Relaxed structures: R-3m NaYS2(0001) on P21/m Zn3Mo2O9(001)

4 cells of NaYS2(0001) on 1 of Zn3Mo2O9(001), with [1-100] along [010]; the film is strained by +3.4% and −2.5% in the plane and −0.2% along its normal. The learned potential PET-MAD placed the film on the substrate, for up to three pairs of terminations. DFT then relaxed up to 6 Å on each side of the interface, with the rest of the substrate held and the rest of the film rigid, and the same atoms of each slab alone.

The interface (12 Mo, 12 Na, 54 O, 24 S, 12 Y and 18 Zn atoms), relaxed in r2SCAN+rVV10:
132
Lattice="7.0909 0 0 0 7.7214 0 0 0 56" pbc="T T F"
O 5.316 3.381 7.497
O 1.771 4.559 7.573
Zn 3.543 3.959 7.654
Zn 7.089 3.959 7.655
O 5.312 0.161 8.624
Zn 5.316 2.074 8.928
O 0.332 2.291 8.927
O 3.212 2.291 8.929
O 3.875 5.458 9.139
O 6.758 5.463 9.134
Zn 1.77 5.648 9.176
O 1.772 7.57 9.331
Mo 5.315 6.405 9.567
Mo 1.772 1.564 9.669
O 5.317 2.199 10.894
O 1.774 5.049 11.056
O 5.317 6.798 11.277
O 1.771 1.802 11.403
Mo 5.318 2.426 12.629
Mo 1.773 5.428 12.766
O 5.318 4.16 12.923
Zn 5.318 6.088 13.097
O 0.34 6.386 13.206
O 3.205 6.386 13.206
Zn 1.773 1.994 13.332
O 3.886 1.674 13.371
O 6.75 1.674 13.371
O 1.773 3.917 13.675
O 5.318 7.024 14.807
Zn 0 0.067 14.853
Zn 3.545 0.067 14.853
O 1.773 0.83 14.899
O 5.318 3.938 16.031
O 0.341 6.18 16.334
O 3.205 6.18 16.334
Zn 5.318 5.861 16.374
O 3.886 1.468 16.499
O 6.751 1.468 16.499
Zn 1.773 1.767 16.609
O 1.773 3.695 16.783
Mo 5.318 2.427 16.94
Mo 1.773 5.428 17.076
O 5.318 5.999 18.31
O 1.773 1.165 18.466
O 5.318 2.796 18.658
O 1.773 5.683 18.814
Mo 5.318 6.253 20.048
Mo 1.773 1.534 20.184
O 5.318 0.266 20.341
Zn 5.318 2.194 20.515
O 0.34 2.492 20.625
O 3.205 2.492 20.625
O 3.886 5.502 20.79
O 6.75 5.502 20.79
Zn 1.773 5.821 20.75
O 1.773 0.023 21.093
O 5.318 3.13 22.225
Zn 0 3.894 22.271
Zn 3.545 3.894 22.271
O 1.773 4.658 22.317
O 5.318 0.044 23.45
Zn 5.326 1.976 23.806
O 0.352 2.332 23.837
O 3.212 2.327 23.841
O 3.883 5.304 23.886
O 6.745 5.309 23.906
Zn 1.766 5.647 23.987
O 1.776 7.564 24.184
Mo 5.308 6.257 24.339
Mo 1.78 1.557 24.575
O 5.349 1.995 25.742
O 1.77 5.072 25.844
O 5.277 6.634 26.056
O 1.786 1.698 26.323
Mo 5.317 2.204 27.48
Mo 1.733 5.332 27.57
O 5.292 3.949 27.828
Zn 5.11 5.871 27.823
O 0.131 6.028 28.022
O 3.178 6.256 28.031
O 3.901 1.417 28.161
O 6.799 1.565 28.223
O 1.832 3.739 28.288
Zn 1.985 1.792 28.397
Na 7.053 3.707 29.588
Na 0.081 7.505 29.647
S 1.528 1.644 30.822
S 4.969 7.356 31.034
S 4.95 3.559 31.119
S 1.376 5.503 31.081
Y 6.101 1.612 32.538
Y 2.656 3.582 32.494
Y 2.665 7.396 32.472
Y 6.158 5.478 32.606
S 3.814 1.612 34.019
S 0.32 3.501 34.02
S 0.323 7.452 34.018
S 3.805 5.493 34.062
Na 1.478 1.619 35.806
Na 5.024 3.55 35.806
Na 1.478 5.48 35.806
Na 5.024 7.41 35.806
S 6.185 1.619 37.568
S 2.639 3.549 37.568
S 6.185 5.48 37.568
S 2.639 7.41 37.568
Y 3.844 1.619 39.078
Y 0.299 3.55 39.078
Y 3.844 5.48 39.078
Y 0.299 7.41 39.078
S 1.499 1.619 40.587
S 5.045 3.549 40.587
S 1.499 5.479 40.587
S 5.045 7.41 40.587
Na 6.205 1.619 42.35
Na 2.66 3.55 42.35
Na 6.205 5.48 42.35
Na 2.66 7.41 42.35
S 3.873 1.619 44.127
S 0.262 3.55 44.126
S 3.873 5.479 44.127
S 0.262 7.41 44.126
Y 1.532 1.616 45.576
Y 1.532 5.477 45.576
Y 5.021 3.546 45.681
Y 5.021 7.407 45.681
S 2.686 3.549 47.103
S 2.686 7.409 47.103
S 6.288 1.618 47.169
S 6.288 5.478 47.169
Na 0.428 3.547 48.506
Na 0.428 7.408 48.506

The strained slab of R-3m NaYS2(0001) alone (12 Na, 24 S and 12 Y atoms), relaxed in r2SCAN+rVV10:
48
Lattice="7.0909 0 0 0 7.7214 0 0 0 32" pbc="T T F"
Na 0.163 3.555 6.574
Na 0.164 7.416 6.574
S 1.405 1.625 7.906
S 1.405 5.486 7.906
S 4.997 3.555 7.97
S 4.997 7.416 7.97
Y 2.67 3.555 9.395
Y 2.67 7.415 9.395
Y 6.155 1.625 9.495
Y 6.155 5.485 9.496
S 3.815 1.625 10.948
S 3.815 5.486 10.948
S 0.331 3.555 10.956
S 0.331 7.416 10.955
Na 1.486 1.625 12.724
Na 5.031 3.555 12.724
Na 1.486 5.486 12.724
Na 5.031 7.416 12.724
S 6.193 1.625 14.486
S 2.647 3.555 14.486
S 6.193 5.485 14.486
S 2.647 7.416 14.486
Y 3.852 1.625 15.996
Y 0.306 3.555 15.996
Y 3.852 5.486 15.996
Y 0.306 7.416 15.996
S 1.507 1.624 17.506
S 5.052 3.555 17.506
S 1.507 5.485 17.506
S 5.052 7.415 17.506
Na 6.213 1.625 19.268
Na 2.668 3.555 19.268
Na 6.213 5.486 19.268
Na 2.668 7.416 19.268
S 3.881 1.624 21.045
S 0.27 3.555 21.045
S 3.881 5.485 21.045
S 0.27 7.416 21.045
Y 1.54 1.622 22.494
Y 1.54 5.483 22.494
Y 5.029 3.551 22.599
Y 5.029 7.412 22.599
S 2.693 3.554 24.021
S 2.693 7.415 24.021
S 6.296 1.623 24.087
S 6.296 5.484 24.087
Na 0.436 3.553 25.424
Na 0.436 7.414 25.424

The interface (12 Mo, 12 Na, 54 O, 24 S, 12 Y and 18 Zn atoms), relaxed in r2SCAN+rVV10:
132
Lattice="7.0909 0 0 0 7.7214 0 0 0 56" pbc="T T F"
O 5.319 0.203 7.51
O 0.253 2.396 7.863
O 3.292 2.394 7.855
O 3.792 5.528 7.861
O 6.844 5.529 7.864
Zn 5.316 2.044 8.041
O 1.771 7.71 8.09
Zn 1.771 5.798 8.202
Mo 5.317 6.35 8.305
Mo 1.773 1.704 8.497
O 5.31 2.271 9.933
O 1.778 5.024 9.961
O 5.315 6.626 10.045
O 1.776 1.819 10.257
Mo 5.319 2.496 11.663
Mo 1.774 5.426 11.672
Zn 5.318 6.159 11.94
O 5.325 4.222 11.961
O 0.344 6.393 12.085
O 3.205 6.393 12.087
Zn 1.773 1.985 12.205
O 6.761 1.722 12.35
O 3.878 1.727 12.358
O 1.773 3.917 12.573
O 5.318 7.024 13.705
Zn 0 0.067 13.751
Zn 3.545 0.067 13.751
O 1.773 0.83 13.797
O 5.318 3.938 14.929
O 0.341 6.18 15.232
O 3.205 6.18 15.232
Zn 5.318 5.861 15.272
O 3.886 1.468 15.397
O 6.751 1.468 15.397
Zn 1.773 1.767 15.507
O 1.773 3.695 15.681
Mo 5.318 2.427 15.838
Mo 1.773 5.428 15.974
O 5.318 5.999 17.208
O 1.773 1.165 17.364
O 5.318 2.796 17.556
O 1.773 5.683 17.712
Mo 5.318 6.253 18.946
Mo 1.773 1.534 19.082
O 5.318 0.266 19.239
Zn 5.318 2.194 19.413
O 0.34 2.492 19.523
O 3.205 2.492 19.523
Zn 1.773 5.821 19.648
O 3.886 5.502 19.688
O 6.75 5.502 19.688
O 1.773 0.023 19.991
O 5.318 3.13 21.123
Zn 0 3.894 21.169
Zn 3.545 3.894 21.169
O 1.773 4.658 21.215
O 5.318 0.044 22.348
Zn 5.318 1.967 22.691
O 0.341 2.286 22.651
O 3.205 2.286 22.651
O 3.886 5.296 22.816
O 6.751 5.296 22.816
Zn 1.773 5.594 22.925
O 1.773 7.522 23.099
Mo 5.318 6.254 23.256
Mo 1.773 1.534 23.393
O 5.217 2.168 24.64
O 1.741 4.896 24.767
O 5.313 6.654 24.964
O 1.846 1.794 25.12
Mo 5.425 2.535 26.346
O 5.764 4.245 26.528
Mo 1.753 5.175 26.506
Zn 5.377 6.149 26.864
O 6.763 1.608 26.999
Zn 1.712 1.718 26.99
O 3.281 5.879 27.033
O 0.507 6.316 27.034
O 3.97 2.114 27.328
O 1.595 3.684 27.464
O 5.402 7.243 28.399
O 1.952 0.638 28.52
Zn 3.966 0.669 28.714
Zn 0.139 7.645 28.763
Na 2.655 6.227 29.363
Na 2.36 2.854 29.48
S 0.35 6.582 30.988
S 3.834 0.833 31.054
S 0.269 2.723 31.113
S 3.817 4.604 31.071
Y 5.067 6.562 32.47
Y 1.469 0.807 32.563
Y 5.092 2.739 32.554
Y 1.509 4.635 32.582
S 6.24 0.759 34.046
S 2.742 6.597 34.028
S 2.723 2.712 34.075
S 6.254 4.688 34.055
Na 3.905 0.794 35.822
Na 0.359 2.724 35.822
Na 3.905 4.654 35.822
Na 0.359 6.585 35.822
S 1.521 0.793 37.584
S 5.066 2.724 37.584
S 1.521 4.654 37.584
S 5.066 6.584 37.584
Y 6.271 0.794 39.094
Y 2.725 2.724 39.094
Y 6.271 4.654 39.094
Y 2.725 6.585 39.094
S 3.926 0.793 40.604
S 0.38 2.723 40.604
S 3.926 4.654 40.604
S 0.38 6.584 40.604
Na 1.541 0.794 42.366
Na 5.087 2.724 42.366
Na 1.541 4.654 42.366
Na 5.087 6.585 42.366
S 6.3 0.793 44.143
S 2.689 2.724 44.143
S 6.3 4.654 44.143
S 2.689 6.585 44.143
Y 3.959 0.791 45.592
Y 3.959 4.652 45.592
Y 0.357 2.72 45.697
Y 0.357 6.581 45.697
S 5.112 2.723 47.119
S 5.112 6.584 47.119
S 1.624 0.792 47.185
S 1.624 4.653 47.185
Na 2.855 2.722 48.522
Na 2.855 6.583 48.522

The interface (12 Mo, 12 Na, 54 O, 24 S, 12 Y and 18 Zn atoms), relaxed in r2SCAN+rVV10:
132
Lattice="7.0909 0 0 0 7.7214 0 0 0 56" pbc="T T F"
O 1.774 5.267 6.549
O 5.31 1.805 6.611
O 5.32 4.227 8.053
Mo 5.317 2.444 8.168
Mo 1.773 5.644 8.188
O 0.24 6.542 8.594
O 3.308 6.542 8.595
Zn 5.317 5.953 8.764
O 3.802 1.856 8.991
O 6.835 1.854 8.985
O 1.773 4.128 9.125
Zn 1.772 2.271 9.229
Zn 3.556 0.105 10.296
Zn 7.076 0.112 10.294
O 5.318 7.033 10.359
O 1.774 0.823 10.488
O 5.316 3.938 11.557
Zn 5.317 5.869 11.924
O 0.345 6.164 11.864
O 3.201 6.163 11.863
O 3.889 1.473 12.049
O 6.748 1.477 12.044
Zn 1.773 1.754 12.189
O 1.773 3.695 12.322
Mo 5.318 2.427 12.479
Mo 1.773 5.428 12.616
O 5.318 5.999 13.849
O 1.773 1.165 14.006
O 5.318 2.796 14.197
O 1.773 5.683 14.353
Mo 5.318 6.253 15.587
Mo 1.773 1.534 15.724
O 5.318 0.266 15.881
Zn 5.318 2.194 16.054
O 0.34 2.492 16.164
O 3.205 2.492 16.164
O 3.886 5.502 16.329
O 6.75 5.502 16.329
Zn 1.773 5.821 16.289
O 1.773 0.023 16.632
O 5.318 3.13 17.764
Zn 0 3.894 17.81
Zn 3.545 3.894 17.81
O 1.773 4.658 17.857
O 5.318 0.044 18.989
Zn 5.318 1.967 19.332
O 0.341 2.286 19.292
O 3.205 2.286 19.292
O 3.886 5.296 19.457
O 6.751 5.296 19.457
Zn 1.773 5.594 19.567
O 1.773 7.522 19.74
Mo 5.318 6.254 19.897
Mo 1.773 1.534 20.034
O 5.318 2.105 21.268
O 1.773 4.992 21.424
O 5.318 6.623 21.615
O 1.773 1.789 21.772
Mo 5.318 2.359 23.005
Mo 1.773 5.361 23.142
O 5.315 4.097 23.306
Zn 5.31 6.037 23.41
O 0.34 6.321 23.576
O 3.203 6.337 23.558
Zn 1.798 1.932 23.697
O 3.894 1.607 23.758
O 6.751 1.614 23.758
O 1.778 3.857 24.088
O 5.333 6.94 25.144
Zn 7.077 7.72 25.227
O 1.758 0.738 25.268
Zn 3.511 7.617 25.29
O 5.247 3.523 26.244
Zn 5.373 5.392 26.263
O 3.263 5.79 26.447
O 0.275 5.744 26.636
Zn 1.728 1.745 26.904
O 3.772 1.129 27.047
O 6.824 1.247 27.076
Mo 5.255 2.136 27.368
Mo 1.831 5.225 27.391
O 1.934 3.453 27.66
O 5.134 2.771 28.93
O 1.987 5.979 28.905
Na 3.179 3.348 30.474
Na 3.054 7.163 30.579
S 4.321 1.383 31.949
S 4.344 5.263 31.949
S 0.862 3.328 31.965
S 0.816 7.199 32.029
Y 5.61 3.325 33.397
Y 5.593 7.188 33.438
Y 2.003 1.405 33.51
Y 2.004 5.255 33.503
S 6.748 1.408 34.979
S 3.267 3.331 34.98
S 6.753 5.247 34.974
S 3.251 7.188 34.993
Na 4.423 1.398 36.735
Na 0.877 3.329 36.735
Na 4.423 5.259 36.735
Na 0.877 7.189 36.735
S 2.039 1.398 38.497
S 5.584 3.328 38.497
S 2.039 5.258 38.497
S 5.584 7.189 38.497
Y 6.788 1.398 40.007
Y 3.243 3.328 40.007
Y 6.788 5.259 40.007
Y 3.243 7.189 40.007
S 4.444 1.397 41.517
S 0.898 3.328 41.517
S 4.444 5.258 41.517
S 0.898 7.189 41.517
Na 2.059 1.398 43.279
Na 5.605 3.329 43.279
Na 2.059 5.259 43.279
Na 5.605 7.189 43.279
S 6.817 1.397 45.056
S 3.206 3.328 45.056
S 6.817 5.258 45.056
S 3.206 7.189 45.056
Y 4.477 1.395 46.505
Y 4.477 5.256 46.505
Y 0.875 3.325 46.61
Y 0.875 7.185 46.61
S 5.63 3.327 48.032
S 5.63 7.188 48.032
S 2.142 1.397 48.098
S 2.142 5.257 48.098
Na 3.372 3.326 49.435
Na 3.372 7.187 49.435
